Relaxed surfaces of ScCuSe2 (Pnma)

Miller indices refer to the conventional cell with roughly a = 13.4 Å, b = 3.9 Å, c = 6.3 Å. A slab's termination, or an adsorbate's site, needn't be the most stable one. Unless it was free, the lattice is the bulk crystal's, which may come from another functional.

A (100) slab (4 Cu, 4 Sc and 8 Se atoms), relaxed in r2SCAN+rVV10:
16
Lattice="3.8979 0 0 0 6.3317 0 0 0 27.217" pbc="T T F"
Se 0.974 1.445 7.47
Sc 2.923 0.265 8.683
Se 0.974 4.803 9.617
Cu 0.974 2.37 9.659
Cu 2.923 3.954 10.914
Se 2.923 1.523 10.984
Sc 0.974 6.165 12.013
Se 2.923 4.803 13.124
Se 0.974 1.638 14.093
Sc 2.923 2.999 15.204
Se 0.974 4.689 16.233
Cu 0.974 0.788 16.303
Se 2.923 1.637 17.6
Cu 2.923 5.536 17.558
Sc 0.974 3.431 18.534
Se 2.923 4.611 19.747

A (001) slab (8 Cu, 8 Sc and 16 Se atoms), relaxed in r2SCAN+rVV10:
32
Lattice="3.8979 0 0 0 13.2673 0 0 0 29.1938" pbc="T T F"
Cu 0.974 7.191 7.95
Se 2.923 5.886 8.244
Se 0.974 9.48 8.268
Sc 2.923 8.471 9.637
Sc 0.974 5.098 10.038
Cu 2.923 12.626 11.116
Se 2.923 3.78 11.225
Se 0.974 0.621 11.381
Se 0.974 7.286 11.413
Se 2.923 10.355 11.596
Cu 2.923 5.956 12.228
Sc 0.974 11.508 12.95
Sc 2.923 1.704 13.062
Cu 0.974 7.304 13.841
Se 0.974 2.85 14.414
Se 2.923 12.654 14.532
Se 2.923 6.02 14.661
Se 0.974 9.483 14.78
Cu 0.974 0.671 15.353
Sc 2.923 8.338 16.132
Sc 0.974 4.874 16.244
Cu 2.923 12.59 16.966
Se 2.923 3.721 17.598
Se 0.974 0.653 17.781
Se 0.974 7.255 17.813
Se 2.923 10.414 17.969
Cu 2.923 5.992 18.078
Sc 0.974 11.731 19.156
Sc 2.923 1.837 19.557
Se 0.974 2.846 20.926
Se 2.923 12.519 20.95
Cu 0.974 0.558 21.243

A (101) slab (8 Cu, 8 Sc and 16 Se atoms), relaxed in r2SCAN+rVV10:
32
Lattice="3.8979 0 0 0 14.7007 0 0 0 25.7511" pbc="T T F"
Se 0.974 12.013 7.367
Cu 0.974 9.793 8.021
Se 0.974 2.637 8.28
Cu 2.923 1.341 8.578
Se 2.923 8.758 8.82
Sc 2.923 11.6 9.029
Sc 2.923 4.179 9.514
Se 0.974 5.869 10.003
Se 2.923 14.195 9.971
Sc 0.974 1.035 10.766
Sc 0.974 8.628 10.784
Se 0.974 11.281 11.103
Se 2.923 2.802 11.736
Cu 0.974 4.346 11.828
Se 2.923 8.135 12.511
Cu 2.923 10.529 12.452
Se 0.974 0.047 13.24
Cu 0.974 12.354 13.299
Cu 2.923 3.836 13.923
Se 0.974 5.379 14.015
Se 2.923 11.601 14.648
Sc 2.923 7.146 14.985
Sc 2.923 14.255 14.967
Se 2.923 2.313 15.748
Se 0.974 8.687 15.78
Sc 0.974 4.003 16.237
Sc 0.974 11.283 16.722
Se 0.974 14.124 16.932
Cu 0.974 6.84 17.174
Se 2.923 5.545 17.471
Cu 2.923 13.089 17.73
Se 2.923 10.869 18.384

A (011) slab (16 Cu, 16 Sc and 32 Se atoms), relaxed in r2SCAN+rVV10:
64
Lattice="7.4354 0 0 0 13.2673 0 0 0 28.2751" pbc="T T F"
Se 4.393 9.526 7.305
Se 0.675 10.374 7.305
Sc 2.274 8.661 8.477
Sc 5.992 11.24 8.477
Cu 5.172 7.814 8.635
Cu 1.454 12.087 8.635
Se 7.106 0.512 8.95
Se 3.388 6.122 8.95
Se 7.386 7.202 9.197
Se 3.669 12.699 9.197
Sc 4.948 1.547 10.136
Sc 1.23 5.087 10.136
Cu 1.743 0.654 10.327
Cu 5.46 5.98 10.327
Se 2.666 2.814 10.712
Se 6.384 3.819 10.712
Se 2.435 9.468 10.926
Se 6.153 10.433 10.926
Cu 3.308 7.235 11.107
Cu 7.025 12.666 11.107
Sc 0.197 8.347 11.696
Sc 3.915 11.554 11.696
Se 5.171 0.582 12.502
Se 1.454 6.052 12.502
Se 5.283 7.229 12.55
Se 1.565 12.672 12.55
Sc 2.713 1.77 13.178
Sc 6.43 4.864 13.178
Cu 7.276 0.691 13.671
Cu 3.559 5.942 13.671
Se 0.368 9.503 14.107
Se 4.086 10.398 14.107
Se 0.568 2.869 14.169
Se 4.286 3.764 14.169
Cu 1.095 7.325 14.604
Cu 4.813 12.576 14.604
Sc 5.659 8.404 15.097
Sc 1.941 11.497 15.097
Se 3.088 0.595 15.725
Se 6.806 6.038 15.725
Se 3.2 7.216 15.773
Se 6.918 12.685 15.773
Sc 0.739 1.713 16.58
Sc 4.456 4.92 16.58
Cu 5.064 0.601 17.168
Cu 1.346 6.032 17.168
Se 5.936 2.834 17.349
Se 2.218 3.8 17.349
Se 5.705 9.448 17.563
Se 1.987 10.453 17.563
Cu 6.629 7.288 17.949
Cu 2.911 12.613 17.949
Sc 3.424 8.181 18.139
Sc 7.141 11.72 18.139
Se 0.985 0.569 19.078
Se 4.703 6.065 19.078
Se 1.265 7.146 19.325
Se 4.983 12.755 19.325
Cu 3.2 1.18 19.64
Cu 6.917 5.453 19.64
Sc 6.097 2.027 19.798
Sc 2.38 4.607 19.798
Se 3.979 2.893 20.97
Se 0.261 3.741 20.97
